Relaxed crystal structures

Y2Co7B3 (P6/mmm), relaxed in r2SCAN:
{"group": "P6/mmm", "cell": {"a": 5.031, "c": 12.615}, "sites": [["Y", "1a", 0, 0, 0], ["Y", "1b", 0, 0, 0.5], ["Y", "2e", 0, 0, 0.2638], ["Co", "2c", "1/3", "2/3", 0], ["Co", "6i", 0.5, 0, 0.1532], ["Co", "6i", 0.5, 0, 0.385], ["B", "2d", "1/3", "2/3", 0.5], ["B", "4h", "1/3", "2/3", 0.2707]]}

UCo3B2 (P6/mmm), relaxed in r2SCAN:
{"group": "P6/mmm", "cell": {"a": 4.957, "c": 3.002}, "sites": [["U", "1a", 0, 0, 0], ["Co", "3g", 0.5, 0, 0.5], ["B", "2c", "1/3", "2/3", 0]]}

HfCo2OsB2 (P6/mmm), relaxed in r2SCAN:
{"group": "P6/mmm", "cell": {"a": 8.675, "c": 3.021}, "sites": [["Hf", "1a", 0, 0, 0], ["Hf", "2c", "1/3", "2/3", 0], ["Co", "6m", 0.16, 0.32, 0.5], ["Os", "3g", 0.5, 0, 0.5], ["B", "6j", 0.3183, 0, 0]]}

Co7Be3B8 (P6/mmm), relaxed in r2SCAN:
{"group": "P6/mmm", "cell": {"a": 7.753, "c": 2.621}, "sites": [["Co", "1a", 0, 0, 0], ["Co", "6l", 0.2167, 0.4334, 0], ["Be", "3g", 0.5, 0, 0.5], ["B", "6k", 0.2279, 0, 0.5], ["B", "2d", "1/3", "2/3", 0.5]]}

CoB2 (P6/mmm), relaxed in r2SCAN:
{"group": "P6/mmm", "cell": {"a": 2.975, "c": 2.905}, "sites": [["Co", "1a", 0, 0, 0], ["B", "2d", "1/3", "2/3", 0.5]]}

Co3Be2B4 (P6/mmm), relaxed in r2SCAN:
{"group": "P6/mmm", "cell": {"a": 7.685, "c": 2.655}, "sites": [["Be", "1a", 0, 0, 0], ["Co", "6l", 0.2177, 0.4354, 0], ["Be", "3g", 0.5, 0, 0.5], ["B", "6k", 0.2241, 0, 0.5], ["B", "2d", "1/3", "2/3", 0.5]]}

Co2BeB3 (P6/mmm), relaxed in r2SCAN:
{"group": "P6/mmm", "cell": {"a": 7.708, "c": 2.647}, "sites": [["B", "1b", 0, 0, 0.5], ["Co", "6l", 0.2182, 0.4364, 0], ["Be", "3g", 0.5, 0, 0.5], ["B", "6k", 0.2255, 0, 0.5], ["B", "2d", "1/3", "2/3", 0.5]]}

CoB (P6/mmm), relaxed in r2SCAN:
{"group": "P6/mmm", "cell": {"a": 7.973, "c": 2.664}, "sites": [["B", "1b", 0, 0, 0.5], ["Co", "6l", 0.2115, 0.423, 0], ["Co", "3g", 0.5, 0, 0.5], ["B", "6k", 0.2204, 0, 0.5], ["B", "2d", "1/3", "2/3", 0.5]]}
